Relaxed crystal structures

Mn3GaC (R-3m), relaxed in PBE:
{"group": "R-3m", "cell": {"a": 5.314, "c": 6.883}, "sites": [["Mn", "9d", 0.5, 0, 0.5], ["Ga", "3b", 0, 0, 0.5], ["C", "3a", 0, 0, 0]]}

Ca3CSb (Pm-3m), relaxed in PBE:
{"group": "Pm-3m", "cell": {"a": 4.983}, "sites": [["Ca", "3c", 0, 0.5, 0.5], ["Sb", "1a", 0, 0, 0], ["C", "1b", 0.5, 0.5, 0.5]]}
